Relaxed structures: F-43m ZnTe(110) on P43212 ZnP2(001)

6 cells of ZnTe(110) on 6 of ZnP2(001), with [1-1-1] along [100]; the film is strained by +1.4% and −4.4% in the plane and +1.0% along its normal. The learned potential PET-MAD placed the film on the substrate, for up to three pairs of terminations. DFT then relaxed up to 6 Å on each side of the interface, with the rest of the substrate held and the rest of the film rigid, and the same atoms of each slab alone.

The interface (96 P, 54 Te and 102 Zn atoms), relaxed in r2SCAN+rVV10:
252
Lattice="10.0732 0 0 0 15.1099 0 0 0 50.4" pbc="T T F"
P 3.63 1.012 6.975
P 8.667 1.012 6.975
P 3.63 6.048 6.975
P 8.667 6.048 6.975
P 3.63 11.085 6.975
P 8.667 11.085 6.975
Zn 2.032 4.403 7.383
Zn 7.069 4.403 7.383
Zn 2.032 9.44 7.383
Zn 7.069 9.44 7.383
Zn 2.032 14.476 7.383
Zn 7.069 14.476 7.383
P 2.632 2.392 8.325
P 7.668 2.392 8.325
P 2.632 7.429 8.325
P 7.668 7.429 8.325
P 2.632 12.465 8.325
P 7.668 12.465 8.325
P 0.034 0.035 8.37
P 5.071 0.035 8.37
P 0.034 5.072 8.37
P 5.071 5.072 8.37
P 0.034 10.109 8.37
P 5.071 10.109 8.37
P 0.971 1.59 9.568
P 6.008 1.59 9.568
P 0.971 6.626 9.568
P 6.008 6.626 9.568
P 0.971 11.663 9.568
P 6.008 11.663 9.568
Zn 4.339 3.268 9.715
Zn 9.375 3.268 9.715
Zn 4.339 8.305 9.715
Zn 9.375 8.305 9.715
Zn 4.339 13.342 9.715
Zn 9.375 13.342 9.715
Zn 1.743 0.682 11.567
Zn 6.78 0.682 11.567
Zn 1.743 5.718 11.567
Zn 6.78 5.718 11.567
Zn 1.743 10.755 11.567
Zn 6.78 10.755 11.567
P 3.431 4.037 11.721
P 8.468 4.037 11.721
P 3.431 9.074 11.721
P 8.468 9.074 11.721
P 3.431 14.111 11.721
P 8.468 14.111 11.721
P 4.995 4.94 12.915
P 10.032 4.94 12.915
P 4.995 9.977 12.915
P 10.032 9.977 12.915
P 4.995 15.014 12.915
P 10.032 15.014 12.915
P 2.56 2.422 12.95
P 7.597 2.422 12.95
P 2.56 7.459 12.95
P 7.597 7.459 12.95
P 2.56 12.495 12.95
P 7.597 12.495 12.95
P 4.124 1.519 14.144
P 9.161 1.519 14.144
P 4.124 6.556 14.144
P 9.161 6.556 14.144
P 4.124 11.592 14.144
P 9.161 11.592 14.144
Zn 0.775 3.2 14.298
Zn 5.811 3.2 14.298
Zn 0.775 8.237 14.298
Zn 5.811 8.237 14.298
Zn 0.775 13.273 14.298
Zn 5.811 13.273 14.298
Zn 3.2 0.775 16.159
Zn 8.236 0.775 16.159
Zn 3.2 5.812 16.159
Zn 8.236 5.812 16.159
Zn 3.2 10.848 16.159
Zn 8.236 10.848 16.159
P 1.519 4.124 16.313
P 6.556 4.124 16.313
P 1.519 9.161 16.313
P 6.556 9.161 16.313
P 1.519 14.197 16.313
P 6.556 14.197 16.313
P 2.422 2.56 17.507
P 7.459 2.56 17.507
P 4.94 4.995 17.542
P 9.977 4.995 17.542
P 2.422 7.597 17.507
P 7.459 7.597 17.507
P 4.94 10.032 17.542
P 9.977 10.032 17.542
P 2.422 12.633 17.507
P 7.459 12.633 17.507
P 4.94 15.068 17.542
P 9.977 15.068 17.542
P 4.034 3.422 18.739
P 4.063 8.444 18.73
P 9.06 8.456 18.75
P 4.026 13.511 18.744
P 9.095 13.487 18.729
Zn 5.715 1.752 18.848
P 9.073 3.447 18.755
Zn 0.688 11.822 18.838
Zn 0.678 1.739 18.917
Zn 0.68 6.775 18.901
Zn 5.748 6.77 18.916
Zn 5.709 11.809 18.9
Zn 3.243 4.343 20.731
Zn 3.319 9.327 20.74
P 1.691 11.043 20.747
Zn 3.236 14.449 20.736
Zn 8.374 14.376 20.746
P 6.709 0.962 20.773
Zn 8.372 4.405 20.787
Zn 8.254 9.339 20.773
P 1.575 6.031 20.947
P 6.571 11.01 20.928
P 1.516 1.002 20.999
P 6.666 6.103 21.006
P 5.15 0.031 21.949
P 0.109 10.109 21.874
P 7.564 2.574 22.017
P 5.096 5.034 22.049
P 2.45 12.668 22.061
P 7.46 12.663 22.099
P 10.071 0.011 22.219
P 2.418 2.644 22.199
P 0.053 5.153 22.229
P 2.474 7.639 22.166
P 4.984 10.182 22.163
P 7.434 7.708 22.377
Zn 4.438 1.934 23.029
Zn 9.346 11.857 23.145
P 6.143 3.535 23.31
Zn 9.518 7.146 23.342
P 1.064 8.814 23.347
Zn 4.361 12.153 23.332
Zn 9.304 1.895 23.444
Zn 4.23 6.72 23.431
P 0.956 13.464 23.357
P 6.097 13.763 23.366
P 0.962 3.567 23.53
P 5.73 8.553 23.482
Zn 1.863 4.429 25.635
Zn 5.853 9.555 25.684
Te 8.38 10.135 25.705
Zn 5.689 2.861 25.756
Te 4.418 5.108 25.81
Te 8.18 2.182 25.886
Te 1.259 6.971 25.925
Te 4.524 11.898 25.98
Te 1.562 15.095 25.994
Zn 8.963 7.728 26.404
Zn 2.127 12.655 26.468
Zn 9.174 15.023 26.542
Te 4.776 1.111 27.811
Zn 5.376 13.633 27.814
Zn 2.137 8.42 27.945
Te 4.741 8.551 27.939
Te 7.895 6.003 28.02
Te 1.371 3.497 28.072
Zn 8.885 3.544 28.057
Zn 5.267 6.03 28.12
Zn 8.771 11.008 28.121
Te 7.968 13.496 28.145
Zn 2.188 1.044 28.244
Te 1.272 10.944 28.174
Zn 5.448 2.163 30.144
Te 4.715 12.379 30.141
Te 8.042 2.259 30.203
Zn 2.076 4.803 30.229
Zn 8.781 7.234 30.191
Te 1.315 7.298 30.202
Te 7.978 9.742 30.247
Zn 5.382 9.824 30.173
Zn 8.803 14.859 30.245
Te 4.662 4.694 30.255
Zn 2.141 12.285 30.253
Te 1.329 14.787 30.273
Zn 2.085 0.977 32.384
Te 4.672 0.973 32.384
Te 1.314 3.491 32.384
Zn 8.8 3.496 32.384
Zn 5.442 6.014 32.384
Te 8.03 6.01 32.384
Zn 2.085 8.532 32.384
Te 4.672 8.528 32.384
Te 1.314 11.046 32.384
Zn 8.8 11.051 32.384
Zn 5.442 13.569 32.384
Te 8.03 13.565 32.384
Zn 5.442 2.237 34.557
Te 8.03 2.232 34.557
Zn 2.085 4.755 34.557
Te 4.672 4.751 34.557
Te 1.314 7.269 34.557
Zn 8.8 7.273 34.557
Zn 5.442 9.791 34.557
Te 8.03 9.787 34.557
Zn 2.085 12.31 34.557
Te 4.672 12.305 34.557
Te 1.314 14.824 34.557
Zn 8.8 14.828 34.557
Zn 2.085 0.977 36.731
Te 4.672 0.973 36.73
Te 1.314 3.491 36.73
Zn 8.8 3.496 36.731
Zn 5.442 6.014 36.731
Te 8.03 6.01 36.73
Zn 2.085 8.532 36.731
Te 4.672 8.528 36.73
Te 1.314 11.046 36.73
Zn 8.8 11.051 36.731
Zn 5.442 13.569 36.731
Te 8.03 13.565 36.73
Zn 5.447 2.244 38.872
Te 8.042 2.245 38.917
Zn 2.089 4.762 38.872
Te 4.684 4.763 38.917
Te 1.326 7.281 38.917
Zn 8.805 7.281 38.872
Zn 5.447 9.799 38.872
Te 8.042 9.8 38.917
Zn 2.089 12.317 38.872
Te 4.684 12.318 38.917
Te 1.326 14.836 38.917
Zn 8.805 14.836 38.872
Te 4.671 0.96 41.031
Te 1.313 3.478 41.031
Te 8.029 5.996 41.031
Te 4.671 8.515 41.031
Te 1.313 11.033 41.031
Te 8.029 13.551 41.031
Zn 2.074 0.947 41.161
Zn 8.789 3.465 41.161
Zn 5.431 5.983 41.161
Zn 2.074 8.502 41.161
Zn 8.789 11.02 41.161
Zn 5.431 13.538 41.161
Zn 9.059 0.11 42.694
Zn 5.702 2.628 42.694
Zn 2.344 5.147 42.694
Zn 9.059 7.665 42.694
Zn 5.702 10.183 42.694
Zn 2.344 12.702 42.694
Te 8.124 2.367 43.449
Te 4.767 4.885 43.449
Te 1.409 7.404 43.449
Te 8.124 9.922 43.449
Te 4.767 12.44 43.449
Te 1.409 14.959 43.449

The strained slab of F-43m ZnTe(110) alone (54 Te and 54 Zn atoms), relaxed in r2SCAN+rVV10:
108
Lattice="10.0732 0 0 0 15.1099 0 0 0 32" pbc="T T F"
Te 8.117 2.389 7.105
Te 4.761 4.904 7.105
Te 1.404 7.423 7.107
Te 8.118 9.941 7.107
Te 4.761 12.46 7.106
Te 1.4 14.979 7.106
Zn 9.05 0.13 7.865
Zn 5.693 2.645 7.864
Zn 2.337 5.165 7.866
Zn 9.054 7.683 7.866
Zn 5.695 10.202 7.865
Zn 2.338 12.721 7.866
Zn 2.075 0.962 9.396
Zn 8.79 3.479 9.396
Zn 5.433 5.998 9.396
Zn 2.075 8.517 9.396
Zn 8.79 11.034 9.397
Zn 5.432 13.553 9.397
Te 4.672 0.977 9.529
Te 1.315 3.496 9.53
Te 8.031 6.013 9.528
Te 4.673 8.533 9.528
Te 1.315 11.05 9.529
Te 8.03 13.568 9.529
Te 8.047 2.255 11.638
Te 4.689 4.774 11.637
Te 1.331 7.292 11.637
Te 8.046 9.81 11.638
Te 4.689 12.329 11.638
Te 1.331 14.847 11.638
Zn 5.453 2.252 11.69
Zn 2.095 4.771 11.691
Zn 8.81 7.289 11.69
Zn 5.453 9.807 11.69
Zn 2.095 12.326 11.69
Zn 8.811 14.844 11.69
Zn 2.087 0.981 13.83
Te 4.675 0.976 13.83
Te 1.317 3.495 13.83
Zn 8.803 3.499 13.83
Zn 5.445 6.017 13.83
Te 8.033 6.013 13.83
Zn 2.087 8.536 13.83
Te 4.675 8.531 13.83
Te 1.317 11.05 13.83
Zn 8.803 11.054 13.83
Zn 5.445 13.572 13.83
Te 8.033 13.568 13.83
Zn 5.445 2.24 16.003
Te 8.033 2.235 16.003
Zn 2.087 4.758 16.003
Te 4.675 4.754 16.003
Te 1.317 7.272 16.003
Zn 8.803 7.276 16.003
Zn 5.445 9.795 16.003
Te 8.033 9.79 16.003
Zn 2.087 12.313 16.003
Te 4.675 12.309 16.003
Te 1.317 14.827 16.003
Zn 8.803 14.831 16.003
Zn 2.087 0.981 18.177
Te 4.675 0.976 18.176
Te 1.317 3.495 18.176
Zn 8.803 3.499 18.177
Zn 5.445 6.017 18.177
Te 8.033 6.013 18.176
Zn 2.087 8.536 18.177
Te 4.675 8.531 18.176
Te 1.317 11.05 18.176
Zn 8.803 11.054 18.177
Zn 5.445 13.572 18.177
Te 8.033 13.568 18.176
Zn 5.45 2.247 20.317
Zn 2.092 4.766 20.317
Zn 8.808 7.284 20.317
Zn 5.45 9.802 20.317
Zn 2.092 12.321 20.317
Zn 8.808 14.839 20.317
Te 8.044 2.248 20.363
Te 4.687 4.766 20.363
Te 1.329 7.285 20.363
Te 8.044 9.803 20.363
Te 4.687 12.321 20.363
Te 1.329 14.84 20.363
Te 4.674 0.963 22.477
Te 1.316 3.481 22.477
Te 8.032 5.999 22.477
Te 4.674 8.518 22.477
Te 1.316 11.036 22.477
Te 8.032 13.554 22.477
Zn 2.076 0.95 22.607
Zn 8.792 3.468 22.607
Zn 5.434 5.986 22.607
Zn 2.076 8.505 22.607
Zn 8.792 11.023 22.607
Zn 5.434 13.541 22.607
Zn 9.062 0.113 24.14
Zn 5.705 2.631 24.14
Zn 2.347 5.15 24.14
Zn 9.062 7.668 24.14
Zn 5.705 10.187 24.14
Zn 2.347 12.705 24.14
Te 8.127 2.37 24.895
Te 4.769 4.889 24.895
Te 1.412 7.407 24.895
Te 8.127 9.925 24.895
Te 4.769 12.444 24.895
Te 1.412 14.962 24.895
